Relaxed structures from a DFT study of the aqueous equilibrium [Sn(OH)4(H2O)2] + C2H4O2 ⇌ [Sn(C2H3O2)(OH)3(H2O)2] + H2O; ligand, in any protonation state: acetate

They can include metastable forms and fragments. Learned potentials proposed many of the starting structures.

A dissolved species (2 C, 10 H, 7 O and 1 Sn atoms, singlet), relaxed in B3LYP-D4 in a continuum of water:
20
pbc="F F F"
Sn 0.638 -0.613 0.561
O 0.168 1.1 -0.614
C -0.974 1.569 -1.006
C -0.903 2.847 -1.799
O -2.069 1.021 -0.762
H -0.31 2.671 -2.711
H -0.377 3.613 -1.209
H -1.905 3.2 -2.068
O 0.79 -2.51 1.795
O 2.583 -0.118 0.751
O 0.756 -1.852 -1.026
O 0.224 0.295 2.304
O -1.524 -1.142 0.493
H 1.119 -2.377 2.702
H 1.342 -3.21 1.403
H 3.107 -0.44 0.002
H 1.675 -1.925 -1.33
H -0.703 0.164 2.556
H -1.923 -0.351 -0.013
H -1.716 -1.941 -0.028

A dissolved species (2 C, 8 H, 6 O and 1 Sn atoms, singlet), relaxed in B3LYP-D4 in a continuum of water:
17
pbc="F F F"
Sn -0.583 -0.178 -0.982
O -0.157 -0.709 1.141
C 0.131 0.496 1.445
C 0.558 0.871 2.823
O 0.069 1.353 0.503
H 1.641 0.675 2.898
H 0.046 0.246 3.565
H 0.381 1.937 3.009
O -2.488 0.339 -0.582
O -0.135 0.921 -2.599
O 1.658 -0.571 -1.08
O -0.929 -2.056 -1.59
H -3.107 -0.217 -1.082
H -0.932 1.367 -2.929
H 1.966 -1.356 -0.592
H 2.009 -0.66 -1.983
H -0.129 -2.458 -1.964

A dissolved species (2 C, 8 H, 6 O and 1 Sn atoms, singlet), relaxed in B3LYP-D4 in a continuum of water:
17
pbc="F F F"
Sn 0.131 -1.526 -0.481
O 0.68 0.555 0.254
C -0.018 1.529 0.613
C 0.605 2.846 0.937
O -1.308 1.454 0.75
H 0.621 2.952 2.035
H 1.63 2.893 0.553
H -0.008 3.663 0.532
O 1.48 -2.158 0.831
O -1.669 -0.988 0.274
O 0.636 -0.69 -2.221
O -0.295 -3.41 -1.054
H -1.628 0.491 0.554
H 1.879 -1.417 1.315
H -2.422 -1.415 -0.168
H 0.609 -1.356 -2.929
H -0.923 -3.424 -1.795

A dissolved species (2 C, 10 H, 7 O and 1 Sn atoms, singlet), relaxed in B3LYP-D4 in a continuum of water:
20
pbc="F F F"
Sn 0.918 0.186 -0.781
O -0.935 -0.557 -0.091
C -1.763 -0.129 0.809
C -3.008 -0.959 0.968
O -1.572 0.89 1.502
H -2.73 -2.008 1.15
H -3.577 -0.93 0.025
H -3.631 -0.584 1.789
O 0.657 1.809 0.687
O 2.787 0.935 -0.965
O -0.076 1.236 -2.193
O 1.116 -1.621 -1.662
O 1.583 -0.77 1.179
H 0.597 2.687 0.274
H -0.248 1.611 1.117
H 3.305 0.408 -1.594
H 0.544 1.776 -2.708
H 1.983 -1.698 -2.091
H 1.553 -1.742 1.155
H 2.495 -0.539 1.429

A dissolved species with 12 outer waters (2 C, 32 H, 18 O and 1 Sn atoms, singlet), relaxed in B3LYP-D4 in a continuum of water:
53
pbc="F F F"
Sn -0.082 1.351 -0.225
O 0.309 0.742 1.86
C 0.728 1.901 2.214
C 1.18 2.149 3.612
O 0.752 2.793 1.316
H 2.138 1.624 3.757
H 0.454 1.717 4.316
H 1.316 3.22 3.798
O -1.965 1.777 0.386
O 0.114 2.671 -1.735
O 1.999 0.849 -0.547
O -0.604 -0.413 -1.058
H -2.56 1.924 -0.391
H -0.585 3.344 -1.693
H 2.268 0.014 -0.042
H 2.149 0.612 -1.523
H 0.156 -0.967 -1.356
O -1.582 -2.191 0.722
H -1.244 -1.535 0.058
H -2.261 -1.671 1.209
O -2.173 0.023 -3.19
H -2.627 -0.78 -3.487
H -1.626 -0.243 -2.401
O 2.592 -1.445 0.579
H 1.944 -1.704 1.283
H 3.496 -1.629 0.929
O -0.551 -4.191 -0.922
H -1.028 -3.641 -0.263
H -0.181 -4.928 -0.412
O -3.518 2.048 -1.887
H -3.145 1.301 -2.416
H -4.449 1.819 -1.747
O 0.13 1.383 -4.133
H 0.11 1.94 -3.315
H -0.672 0.83 -4.035
O 0.614 -1.966 2.406
H 0.524 -1 2.522
H -0.16 -2.177 1.828
O -2.349 3.29 2.625
H -2.986 2.776 3.142
H -2.213 2.758 1.802
O 5.158 -1.902 1.463
H 5.224 -2.015 2.425
H 5.527 -2.721 1.097
O -3.138 -0.207 1.893
H -2.734 0.511 1.341
H -4.085 -0.172 1.693
O 2.251 0.032 -3.03
H 1.496 0.461 -3.509
H 1.935 -0.872 -2.825
O 1.345 -2.306 -1.727
H 0.731 -3.041 -1.494
H 1.878 -2.143 -0.915

A dissolved species with 12 outer waters (2 C, 34 H, 19 O and 1 Sn atoms, singlet), relaxed in B3LYP-D4 in a continuum of water:
56
pbc="F F F"
Sn 0.211 -0.245 0.688
O -1.775 -0.877 1.106
C -2.839 -0.173 1.292
C -4.123 -0.951 1.398
O -2.827 1.072 1.412
H -4.201 -1.337 2.428
H -4.11 -1.81 0.715
H -4.988 -0.307 1.199
O -0.294 1.648 1.576
O 2.13 0.414 0.486
O -0.405 0.388 -1.164
O 0.527 -2.185 0.152
O 0.499 -0.773 2.772
H 0.095 2.488 1.158
H -1.295 1.683 1.547
H 2.669 -0.271 0.042
H -0.309 1.349 -1.257
H 1.379 -2.237 -0.335
H 0.779 -1.724 2.886
H 1.093 -0.173 3.332
O 2.375 2.571 -1.234
H 2.133 2.358 -2.164
H 2.292 1.73 -0.726
O 1.096 -3.367 2.527
H 0.863 -3.139 1.59
H 0.389 -3.956 2.834
O 1.245 -0.63 -3.07
H 0.783 -1.389 -3.502
H 0.61 -0.296 -2.384
O 1.748 1.921 -3.878
H 2.535 1.98 -4.441
H 1.597 0.952 -3.745
O 2.954 2.336 2.191
H 2.738 1.621 1.538
H 2.362 3.064 1.937
O -5.108 2.553 1.934
H -5.005 3.358 1.407
H -4.307 2.017 1.729
O 1.914 0.878 4.217
H 2.338 1.478 3.545
H 2.65 0.465 4.694
O 2.937 -1.722 -1.241
H 2.434 -1.357 -2.014
H 3.633 -2.288 -1.606
O 0.845 3.766 0.591
H 1.355 3.448 -0.204
H 0.272 4.485 0.285
O -2.762 -0.643 -1.977
H -2.851 -0.459 -2.923
H -1.928 -0.18 -1.701
O -1.398 -3.066 -1.614
H -0.712 -2.774 -0.963
H -1.971 -2.273 -1.729
O -0.131 -2.824 -4.017
H -0.584 -3.003 -3.151
H 0.44 -3.592 -4.169
